Relaxed crystal structures

FePdSb2Te2 (P21), relaxed in r2SCAN:
{"group": "P2_1", "cell": {"a": 6.519, "b": 6.507, "c": 6.512, "beta": 90.28}, "sites": [["Fe", "2a", -0.0022, 0, 0.7496], ["Pd", "2a", 0.5029, 0.0055, 0.2462], ["Sb", "2a", 0.3666, 0.3797, 0.1255], ["Sb", "2a", 0.1213, 0.635, 0.618], ["Te", "2a", 0.6375, 0.6248, 0.3727], ["Te", "2a", 0.882, 0.3703, 0.881]]}

FePtSb2Te2 (P21), relaxed in r2SCAN:
{"group": "P2_1", "cell": {"a": 6.401, "b": 6.383, "c": 6.389, "beta": 89.28}, "sites": [["Fe", "2a", -0.0004, 0, 0.7502], ["Pt", "2a", 0.5033, 0.004, 0.2463], ["Sb", "2a", 0.359, 0.3805, 0.1315], ["Sb", "2a", 0.1142, 0.6365, 0.6127], ["Te", "2a", 0.6413, 0.6212, 0.3676], ["Te", "2a", 0.8863, 0.3672, 0.886]]}

Fe3Pd2SiSe12 (C2/c), relaxed in r2SCAN:
{"group": "C2/c", "cell": {"a": 45.162, "b": 5.957, "c": 6.064, "beta": 89.69}, "sites": [["Fe", "4c", 0.25, 0.25, 0], ["Fe", "8f", 0.1839, 0.2601, 0.3427], ["Pd", "8f", 0.1038, 0.2552, 0.6897], ["Si", "4e", 0, 0.0001, 0.25], ["Se", "8f", 0.2368, 0.6216, 0.8735], ["Se", "8f", 0.1934, 0.1222, 0.9634], ["Se", "8f", 0.168, 0.6232, 0.21], ["Se", "8f", 0.1171, 0.133, 0.3078], ["Se", "8f", 0.0878, 0.6353, 0.5663], ["Se", "8f", 0.0273, 0.7979, -0.0009]]}

Co2Fe3Se13 (C2/c), relaxed in r2SCAN:
{"group": "C2/c", "cell": {"a": 38.335, "b": 5.791, "c": 5.991, "beta": 100.15}, "sites": [["Fe", "4c", 0.25, 0.25, 0], ["Fe", "8f", 0.1741, 0.2506, 0.273], ["Co", "8f", 0.0977, 0.2546, 0.547], ["Se", "8f", 0.2339, 0.6195, 0.845], ["Se", "8f", 0.1901, 0.1196, 0.9274], ["Se", "8f", 0.1582, 0.6202, 0.1189], ["Se", "8f", 0.1139, 0.127, 0.1949], ["Se", "8f", 0.0806, 0.6205, 0.3978], ["Se", "8f", 0.0383, 0.1067, 0.4438], ["Se", "4e", 0, 0.3842, 0.25]]}

Co2Fe3Se13 (P21/m), relaxed in r2SCAN:
{"group": "P2_1/m", "cell": {"a": 4.781, "b": 7.158, "c": 19.538, "beta": 92.73}, "sites": [["Fe", "2a", 0, 0, 0], ["Fe", "2e", 0.5287, 0.25, 0.147], ["Fe", "2e", 0.53, 0.75, 0.1479], ["Co", "4f", 0.0545, 0.0012, 0.2941], ["Se", "2e", 0.7207, 0.25, 0.0382], ["Se", "2e", 0.7207, 0.75, 0.0386], ["Se", "4f", 0.2349, -0.0003, 0.1093], ["Se", "4f", 0.824, 0.0002, 0.1855], ["Se", "2e", 0.3487, 0.25, 0.2582], ["Se", "2e", 0.3523, 0.75, 0.2597], ["Se", "2e", 0.7765, 0.25, 0.3358], ["Se", "2e", 0.7908, 0.75, 0.3375], ["Se", "4f", 0.2831, -0.0105, 0.4068], ["Se", "2e", 0.1264, 0.25, 0.4674]]}

Fe2PtSe9 (P21), relaxed in r2SCAN:
{"group": "P2_1", "cell": {"a": 4.821, "b": 7.318, "c": 13.908, "beta": 93.47}, "sites": [["Fe", "2a", -0.0015, 0.25, -0.001], ["Fe", "2a", 0.5303, 0.499, 0.2068], ["Pt", "2a", 0.535, 0.0005, 0.2115], ["Se", "2a", 0.2889, 0.0002, 0.0493], ["Se", "2a", 0.2982, 0.4995, 0.0541], ["Se", "2a", 0.8313, 0.2606, 0.1565], ["Se", "2a", 0.8353, 0.7399, 0.1584], ["Se", "2a", 0.2556, 0.2648, 0.2696], ["Se", "2a", 0.2675, 0.7335, 0.2714], ["Se", "2a", 0.7822, -0.003, 0.3776], ["Se", "2a", 0.7735, 0.5128, 0.3659], ["Se", "2a", 0.6231, 0.2564, 0.4545]]}

Fe3Rh2TeSe12 (P2/m), relaxed in r2SCAN:
{"group": "P2/m", "cell": {"a": 4.811, "b": 3.671, "c": 19.571, "beta": 91.37}, "sites": [["Fe", "1a", 0, 0, 0], ["Fe", "2n", 0.4829, 0.5, 0.8533], ["Rh", "2m", 0.0266, 0, 0.297], ["Te", "1f", 0, 0.5, 0.5], ["Se", "2m", 0.1963, 0, 0.8169], ["Se", "2m", 0.226, 0, 0.1091], ["Se", "2m", 0.2575, 0, 0.4142], ["Se", "2n", 0.2609, 0.5, 0.6593], ["Se", "2n", 0.2816, 0.5, 0.9621], ["Se", "2n", 0.3367, 0.5, 0.259]]}

Fe3Rh2TeSe12 (P21/m), no spin, relaxed in r2SCAN:
{"group": "P2_1/m", "cell": {"a": 4.816, "b": 7.322, "c": 19.977, "beta": 92.87}, "sites": [["Fe", "2a", 0, 0, 0], ["Fe", "2e", 0.5315, 0.25, 0.1437], ["Fe", "2e", 0.5339, 0.75, 0.1442], ["Rh", "4f", 0.0592, 0.0006, 0.2913], ["Se", "4f", 0.8235, 0.0004, 0.1796], ["Se", "4f", 0.2373, -0.0001, 0.107], ["Se", "4f", 0.2955, -0.0147, 0.4069], ["Se", "2e", 0.7742, 0.25, 0.335], ["Se", "2e", 0.7803, 0.75, 0.3341], ["Se", "2e", 0.722, 0.25, 0.037], ["Se", "2e", 0.7224, 0.75, 0.0373], ["Se", "2e", 0.362, 0.25, 0.2538], ["Se", "2e", 0.3676, 0.75, 0.2543], ["Te", "2e", 0.103, 0.25, 0.4726]]}

Fe3Ir2TeS12 (P21/m), relaxed in r2SCAN:
{"group": "P2_1/m", "cell": {"a": 4.461, "b": 6.975, "c": 19.137, "beta": 93.12}, "sites": [["Fe", "2a", 0, 0, 0], ["Fe", "2e", 0.534, 0.25, 0.141], ["Fe", "2e", 0.5364, 0.75, 0.1412], ["Ir", "4f", 0.0644, 0.0003, 0.2856], ["S", "4f", 0.8373, -0.0001, 0.1737], ["S", "4f", 0.2282, 0.0001, 0.1068], ["S", "4f", 0.2993, -0.0116, 0.402], ["S", "2e", 0.7692, 0.25, 0.3259], ["S", "2e", 0.7717, 0.75, 0.3248], ["S", "2e", 0.7101, 0.25, 0.0341], ["S", "2e", 0.7105, 0.75, 0.0343], ["S", "2e", 0.375, 0.25, 0.2506], ["S", "2e", 0.381, 0.75, 0.2513], ["Te", "2e", 0.1091, 0.25, 0.4675]]}

CoFe3IrS13 (P21), relaxed in r2SCAN:
{"group": "P2_1", "cell": {"a": 4.448, "b": 6.829, "c": 18.716, "beta": 93.35}, "sites": [["Fe", "2a", 0.0002, 0, -0.0002], ["Fe", "2a", 0.5364, 0.2506, 0.1441], ["Fe", "2a", 0.5384, 0.7494, 0.1447], ["Ir", "2a", 0.0712, 0.0018, 0.2918], ["Co", "2a", 0.0662, 0.5005, 0.2894], ["S", "2a", 0.7101, 0.25, 0.035], ["S", "2a", 0.71, 0.75, 0.0353], ["S", "2a", 0.2289, -0.0001, 0.1092], ["S", "2a", 0.2291, 0.5004, 0.1096], ["S", "2a", 0.8406, -0.0006, 0.1777], ["S", "2a", 0.8469, 0.5008, 0.179], ["S", "2a", 0.3787, 0.2582, 0.2557], ["S", "2a", 0.3843, 0.7438, 0.2578], ["S", "2a", 0.7739, 0.2617, 0.3288], ["S", "2a", 0.7826, 0.7405, 0.3309], ["S", "2a", 0.3074, 0.01, 0.4104], ["S", "2a", 0.2864, 0.5007, 0.4045], ["S", "2a", 0.1454, 0.26, 0.4567]]}
